Relaxed surfaces of Ta2O5 (Fm-3m)

Miller indices refer to the conventional cell with roughly a = 12.2 Å. A slab's termination, or an adsorbate's site, needn't be the most stable one. Unless it was free, the lattice is the bulk crystal's, which may come from another functional.

A (100) slab (40 O and 16 Ta atoms), relaxed in RPBE:
56
Lattice="8.7112 0 0 0 8.7112 0 0 0 25.3714" pbc="T T F"
O 5.717 2.365 6.721
O 3.661 8.477 6.744
O 0.333 4.282 6.962
O 6.02 5.971 7.07
O 3.173 5.611 7.338
O 2.902 2.591 7.383
Ta 4.567 1.382 7.601
Ta 4.588 7.118 7.709
Ta 2.065 4.192 7.774
Ta 7.64 5.304 7.889
O 5.747 8.563 8.132
O 8.533 6.717 8.355
O 4.47 1.746 9.564
O 1.712 4.237 9.614
O 7.208 4.487 9.567
O 4.157 7 9.584
Ta 4.557 1.653 11.425
Ta 7.104 4.494 11.506
Ta 4.214 7.019 11.513
Ta 1.683 4.162 11.606
O 5.775 5.843 11.621
O 3.072 0.017 11.687
O 5.662 0.001 11.707
O 3.005 2.855 11.719
O 5.888 2.97 11.656
O 0.013 3.077 11.7
O 2.878 5.724 11.726
O 0.026 5.67 11.753
O 4.364 1.282 13.622
O 1.372 1.504 13.604
O 1.306 4.342 13.636
O 7.427 4.358 13.616
O 1.499 7.346 13.597
O 4.352 7.4 13.57
Ta 2.694 0.197 13.717
O 7.2 1.389 13.667
O 7.313 7.227 13.702
Ta 0.164 6.051 13.81
Ta 5.984 8.576 13.817
Ta 8.531 2.706 13.898
O 2.665 0.122 15.709
O 0.22 6.07 15.738
O 8.618 2.613 15.759
O 5.881 8.584 15.756
O 4.556 6.353 16.968
O 7.342 4.507 17.191
Ta 5.448 7.766 17.434
Ta 2.312 0.167 17.549
Ta 8.5 5.952 17.614
Ta 8.521 2.977 17.722
O 1.475 1.768 17.94
O 1.205 7.459 17.985
O 7.069 7.099 18.253
O 4.044 0.077 18.361
O 7.371 1.994 18.602
O 0.716 4.594 18.579

A (100) slab with H added as an adsorbate (1 H, 40 O and 16 Ta atoms, net moment 0.5 μB), relaxed in RPBE with the first 40 atoms held:
57
Lattice="8.7112 0 0 0 8.7112 0 0 0 25.3714" pbc="T T F"
O 5.717 2.365 5.471
O 3.661 8.477 5.494
O 0.333 4.282 5.712
O 6.02 5.971 5.82
O 2.902 2.591 6.133
O 3.173 5.611 6.088
Ta 4.567 1.382 6.351
Ta 2.065 4.192 6.524
Ta 4.588 7.118 6.459
Ta 7.64 5.304 6.639
O 5.747 8.563 6.882
O 8.533 6.717 7.105
O 4.47 1.746 8.314
O 7.208 4.487 8.317
O 4.157 7 8.334
O 1.712 4.237 8.364
Ta 4.557 1.653 10.175
Ta 7.104 4.494 10.256
Ta 4.214 7.019 10.263
O 3.072 0.017 10.437
O 5.888 2.97 10.406
Ta 1.683 4.162 10.356
O 5.775 5.843 10.371
O 5.662 0.001 10.457
O 3.005 2.855 10.469
O 0.013 3.077 10.45
O 0.026 5.67 10.503
O 2.878 5.724 10.476
O 1.499 7.346 12.347
O 4.352 7.4 12.32
O 4.364 1.282 12.372
O 7.2 1.389 12.417
O 1.372 1.504 12.354
O 1.306 4.342 12.386
O 7.427 4.358 12.366
Ta 2.694 0.197 12.467
O 7.313 7.227 12.452
Ta 8.531 2.706 12.648
Ta 0.164 6.051 12.56
Ta 5.984 8.576 12.567
O 2.749 0.049 14.486
O 0.062 5.983 14.54
O 5.996 8.668 14.537
O 8.624 2.679 14.584
H 2.435 4.317 16.14
Ta 2.865 0.012 16.334
O 1.509 4.322 16.432
Ta 0.103 6.016 16.402
Ta 5.938 8.649 16.379
Ta 0.037 2.639 16.457
O 4.397 1.192 16.713
O 7.319 7.214 16.746
O 4.384 7.464 16.685
O 1.515 1.438 16.84
O 7.292 1.428 16.797
O 1.534 7.232 16.817
O 7.97 4.334 17.099

A (100) slab (40 O and 16 Ta atoms), relaxed in RPBE with the first 40 atoms held:
56
Lattice="8.7112 0 0 0 8.7112 0 0 0 25.3714" pbc="T T F"
O 5.717 2.365 5.471
O 3.661 8.477 5.494
O 0.333 4.282 5.712
O 6.02 5.971 5.82
O 2.902 2.591 6.133
O 3.173 5.611 6.088
Ta 4.567 1.382 6.351
Ta 2.065 4.192 6.524
Ta 4.588 7.118 6.459
Ta 7.64 5.304 6.639
O 5.747 8.563 6.882
O 8.533 6.717 7.105
O 4.47 1.746 8.314
O 7.208 4.487 8.317
O 4.157 7 8.334
O 1.712 4.237 8.364
Ta 4.557 1.653 10.175
Ta 7.104 4.494 10.256
Ta 4.214 7.019 10.263
O 3.072 0.017 10.437
O 5.888 2.97 10.406
Ta 1.683 4.162 10.356
O 5.775 5.843 10.371
O 5.662 0.001 10.457
O 3.005 2.855 10.469
O 0.013 3.077 10.45
O 0.026 5.67 10.503
O 2.878 5.724 10.476
O 1.499 7.346 12.347
O 4.352 7.4 12.32
O 4.364 1.282 12.372
O 7.2 1.389 12.417
O 1.372 1.504 12.354
O 1.306 4.342 12.386
O 7.427 4.358 12.366
Ta 2.694 0.197 12.467
O 7.313 7.227 12.452
Ta 8.531 2.706 12.648
Ta 0.164 6.051 12.56
Ta 5.984 8.576 12.567
O 2.788 0.122 14.44
O 8.521 2.635 14.535
O 0.122 6.058 14.464
O 6.026 8.59 14.523
O 4.156 2.24 15.737
O 1.433 4.181 15.934
Ta 3.237 0.831 16.161
Ta 0.258 2.773 16.428
Ta 0.292 5.771 16.391
Ta 6.42 8.551 16.363
O 7.331 6.979 16.714
O 7.493 1.297 16.776
O 1.66 1.578 17.023
O 1.494 6.824 17.121
O 4.665 8.549 17.12
O 8.096 4.173 17.365
